Relaxed structures from a DFT study of N2 adsorbed on amorphous HfO2 with 6.7 OH per nm²

They can include metastable forms and reference structures, such as a clean host or a free molecule. Learned potentials proposed many of the starting structures, and made any amorphous part.

A slab (H14Hf28N2O63), relaxed in r2SCAN+rVV10 with the first 49 atoms held:
107
Lattice="11.0452 0 0 -0.3012 10.8186 0 0 0 30" pbc="T T F"
H 3.936 6.808 5
O 4.146 7.473 5.655
H 0.503 1.544 6.021
H 2.618 3.776 6.006
O 1.034 0.885 6.479
O 1.971 3.436 6.627
H 6.892 8.544 6.691
O 1.544 9.102 6.869
O 9.528 8.735 7.066
Hf 3.057 7.979 7.209
H 4.377 10.627 7.22
O 2.018 6.307 7.3
O 4.565 9.685 7.311
O 6.901 8.257 7.61
Hf -0.088 9.996 7.559
O 10.165 4.413 7.75
Hf 2.333 1.742 7.914
O 4.261 1.958 7.916
Hf 1.026 4.792 7.981
H 6.879 6.044 7.958
O 9.872 0.572 8.287
O 6.962 5.309 8.578
O 7.571 2.533 8.751
Hf 8.725 8.243 8.782
O 1.72 0.124 8.932
Hf 5.617 9.168 9.042
O 1.548 3.061 9.13
Hf 8.717 4.309 9.109
O 3.958 7.954 9.117
Hf 5.618 2.347 9.356
O 9.403 6.454 9.389
O 10.53 9.066 9.431
O 5.564 0.263 9.567
Hf 8.797 1.012 9.78
O 7.66 9.826 9.836
O 0.983 5.385 9.872
O 5.046 4.194 9.951
O 6.887 7.56 9.973
O 9.74 2.813 10.215
Hf 6.206 5.764 10.69
O 1.466 8.172 10.661
Hf 0.733 10.249 10.7
Hf -0.152 6.857 10.828
Hf 0.517 3.438 10.92
O 7.726 4.499 10.956
O 4.279 2.079 11.061
O 6.846 1.814 11.203
Hf 3.387 7.977 11.179
O 5.192 9.052 11.168
O 9.968 0.16 11.251
O 0.985 1.48 11.34
O 4.174 6.113 11.329
O 2.797 10.174 11.548
Hf 5.162 0.3 11.636
O 10.298 5.037 11.596
Hf 4.026 4.003 11.768
O 9.405 8.091 11.792
Hf 7.381 8.703 11.751
O 2.086 3.874 12.162
O 6.736 6.887 12.47
O 6.689 10.461 12.509
Hf 7.481 3.126 12.606
O 5.774 4.247 12.606
O 0.45 9.901 12.727
O 0.39 6.87 12.919
Hf 10.79 1.06 12.981
O 8.857 1.716 13.227
O -0.076 3.151 13.238
O 3.018 8.108 13.243
O 4.42 0.16 13.525
Hf 10.226 5.152 13.581
O 8.285 4.688 13.812
Hf 10.156 8.591 13.751
O 7.945 8.765 13.843
Hf 2.246 10.081 13.756
H 5.802 4.86 13.925
O 3.203 5.202 14.014
O 1.569 1.225 14.07
O 6.562 1.873 14.099
Hf 7.922 0.14 14.168
Hf 1.861 3.323 14.161
O 3.904 2.862 14.292
Hf 7.418 6.694 14.378
Hf 1.929 6.801 14.376
O 9.638 10.518 14.387
O 9.457 6.834 14.62
O 0.747 5.047 14.82
O 5.886 5.299 14.846
O 0.992 8.617 14.861
Hf 4.925 1.319 15.082
O 3.107 10.674 15.706
O 6.195 10.662 15.684
Hf 4.187 4.668 15.796
O 6.619 7.648 15.946
H 6.091 9.726 15.941
N 8.724 1.855 16.116
O 2.348 3.584 16.247
O 2.959 6.449 16.171
H 2.501 10.725 16.45
H 6.032 7.142 16.528
O 5.04 2.793 16.614
H 1.676 4.164 16.625
N 9.039 2.742 16.671
H 3.164 6.909 16.989
H 5.29 2.782 17.538
O 4.912 5.516 17.49
H 5.679 5.188 17.963

A slab (H14Hf28N2O63), relaxed in r2SCAN+rVV10 with the first 49 atoms held:
107
Lattice="11.0452 0 0 -0.3012 10.8186 0 0 0 30" pbc="T T F"
H 3.936 6.808 5
O 4.146 7.473 5.655
H 0.503 1.544 6.021
H 2.618 3.776 6.006
O 1.034 0.885 6.479
O 1.971 3.436 6.627
H 6.892 8.544 6.691
O 1.544 9.102 6.869
O 9.528 8.735 7.066
Hf 3.057 7.979 7.209
H 4.377 10.627 7.22
O 2.018 6.307 7.3
O 4.565 9.685 7.311
O 6.901 8.257 7.61
Hf -0.088 9.996 7.559
O 10.165 4.413 7.75
Hf 2.333 1.742 7.914
O 4.261 1.958 7.916
Hf 1.026 4.792 7.981
H 6.879 6.044 7.958
O 9.872 0.572 8.287
O 6.962 5.309 8.578
O 7.571 2.533 8.751
Hf 8.725 8.243 8.782
O 1.72 0.124 8.932
Hf 5.617 9.168 9.042
O 1.548 3.061 9.13
Hf 8.717 4.309 9.109
O 3.958 7.954 9.117
Hf 5.618 2.347 9.356
O 9.403 6.454 9.389
O 10.53 9.066 9.431
O 5.564 0.263 9.567
Hf 8.797 1.012 9.78
O 7.66 9.826 9.836
O 0.983 5.385 9.872
O 5.046 4.194 9.951
O 6.887 7.56 9.973
O 9.74 2.813 10.215
Hf 6.206 5.764 10.69
O 1.466 8.172 10.661
Hf 0.733 10.249 10.7
Hf -0.152 6.857 10.828
Hf 0.517 3.438 10.92
O 7.726 4.499 10.956
O 4.279 2.079 11.061
O 6.846 1.814 11.203
Hf 3.387 7.977 11.179
O 5.192 9.052 11.168
O 9.956 0.164 11.263
O 0.98 1.477 11.338
O 4.173 6.113 11.328
O 2.797 10.178 11.549
Hf 5.152 0.299 11.634
O 10.298 5.038 11.595
Hf 7.383 8.696 11.745
Hf 4.026 4.005 11.767
O 9.406 8.09 11.791
O 2.09 3.871 12.161
O 6.731 6.885 12.466
O 6.69 10.459 12.488
Hf 7.483 3.125 12.607
O 5.773 4.238 12.61
O 0.451 9.904 12.729
O 0.392 6.87 12.917
Hf 10.79 1.063 12.991
O -0.07 3.154 13.226
O 3.021 8.11 13.24
O 8.861 1.725 13.263
O 4.435 0.152 13.532
Hf 10.229 5.15 13.581
O 8.282 4.7 13.798
Hf 10.159 8.593 13.753
O 7.942 8.762 13.835
Hf 2.25 10.085 13.761
H 5.803 4.86 13.926
O 3.209 5.198 14.014
Hf 7.914 0.127 14.14
O 1.572 1.224 14.071
O 6.569 1.867 14.099
Hf 1.863 3.327 14.164
O 3.898 2.854 14.303
Hf 7.422 6.694 14.376
Hf 1.935 6.8 14.373
O 9.629 10.518 14.394
O 9.463 6.836 14.621
O 0.754 5.05 14.818
O 5.889 5.302 14.845
O 0.996 8.619 14.858
Hf 4.931 1.328 15.088
O 3.119 10.679 15.709
O 6.256 10.71 15.719
Hf 4.194 4.674 15.804
O 6.652 7.632 15.964
H 6.16 9.785 16.017
O 2.362 3.583 16.247
O 2.967 6.463 16.163
N 9.202 3.146 16.323
H 2.52 10.731 16.459
O 5.072 2.815 16.606
H 1.692 4.148 16.649
H 6.071 7.125 16.552
N 8.283 3.093 16.913
H 3.172 6.923 16.98
H 5.714 2.863 17.316
O 4.916 5.546 17.485
H 5.588 5.178 18.06

A slab (H14Hf28N2O63), relaxed in r2SCAN+rVV10 with the first 49 atoms held:
107
Lattice="11.0452 0 0 -0.3012 10.8186 0 0 0 30" pbc="T T F"
H 3.936 6.808 5
O 4.146 7.473 5.655
H 0.503 1.544 6.021
H 2.618 3.776 6.006
O 1.034 0.885 6.479
O 1.971 3.436 6.627
H 6.892 8.544 6.691
O 1.544 9.102 6.869
O 9.528 8.735 7.066
Hf 3.057 7.979 7.209
H 4.377 10.627 7.22
O 2.018 6.307 7.3
O 4.565 9.685 7.311
O 6.901 8.257 7.61
Hf -0.088 9.996 7.559
O 10.165 4.413 7.75
Hf 2.333 1.742 7.914
O 4.261 1.958 7.916
Hf 1.026 4.792 7.981
H 6.879 6.044 7.958
O 9.872 0.572 8.287
O 6.962 5.309 8.578
O 7.571 2.533 8.751
Hf 8.725 8.243 8.782
O 1.72 0.124 8.932
Hf 5.617 9.168 9.042
O 1.548 3.061 9.13
Hf 8.717 4.309 9.109
O 3.958 7.954 9.117
Hf 5.618 2.347 9.356
O 9.403 6.454 9.389
O 10.53 9.066 9.431
O 5.564 0.263 9.567
Hf 8.797 1.012 9.78
O 7.66 9.826 9.836
O 0.983 5.385 9.872
O 5.046 4.194 9.951
O 6.887 7.56 9.973
O 9.74 2.813 10.215
Hf 6.206 5.764 10.69
O 1.466 8.172 10.661
Hf 0.733 10.249 10.7
Hf -0.152 6.857 10.828
Hf 0.517 3.438 10.92
O 7.726 4.499 10.956
O 4.279 2.079 11.061
O 6.846 1.814 11.203
Hf 3.387 7.977 11.179
O 5.192 9.052 11.168
O 9.957 0.164 11.262
O 0.98 1.477 11.338
O 4.173 6.113 11.328
O 2.797 10.177 11.549
Hf 5.155 0.3 11.635
O 10.298 5.037 11.595
Hf 7.383 8.696 11.745
Hf 4.026 4.005 11.764
O 9.406 8.09 11.79
O 2.09 3.87 12.16
O 6.732 6.885 12.467
O 6.69 10.459 12.489
Hf 7.479 3.124 12.612
O 5.771 4.24 12.609
O 0.451 9.903 12.728
O 0.39 6.87 12.918
Hf 10.789 1.062 12.988
O -0.071 3.154 13.229
O 3.017 8.108 13.242
O 8.86 1.724 13.261
O 4.431 0.153 13.53
Hf 10.224 5.151 13.58
O 8.28 4.698 13.803
Hf 10.157 8.592 13.751
O 7.941 8.762 13.835
Hf 2.25 10.084 13.76
H 5.794 4.866 13.926
O 3.2 5.196 14.016
Hf 7.913 0.129 14.142
O 1.572 1.224 14.07
O 6.563 1.862 14.094
Hf 1.863 3.329 14.161
O 3.902 2.857 14.31
Hf 7.418 6.693 14.377
Hf 1.929 6.801 14.375
O 9.63 10.517 14.392
O 9.459 6.837 14.618
O 0.746 5.049 14.819
O 5.878 5.308 14.844
O 0.992 8.62 14.86
Hf 4.929 1.32 15.09
O 3.119 10.671 15.707
O 6.248 10.699 15.712
Hf 4.187 4.668 15.805
O 6.639 7.644 15.957
H 6.154 9.771 16
O 2.345 3.587 16.249
O 2.958 6.454 16.169
H 6.051 7.141 16.539
H 2.514 10.722 16.453
O 5.045 2.801 16.615
H 1.675 4.165 16.631
N 10.804 1.21 16.974
H 3.163 6.917 16.984
N 0.678 0.654 17.175
H 5.45 2.805 17.482
O 4.909 5.529 17.491
H 5.649 5.198 18.002
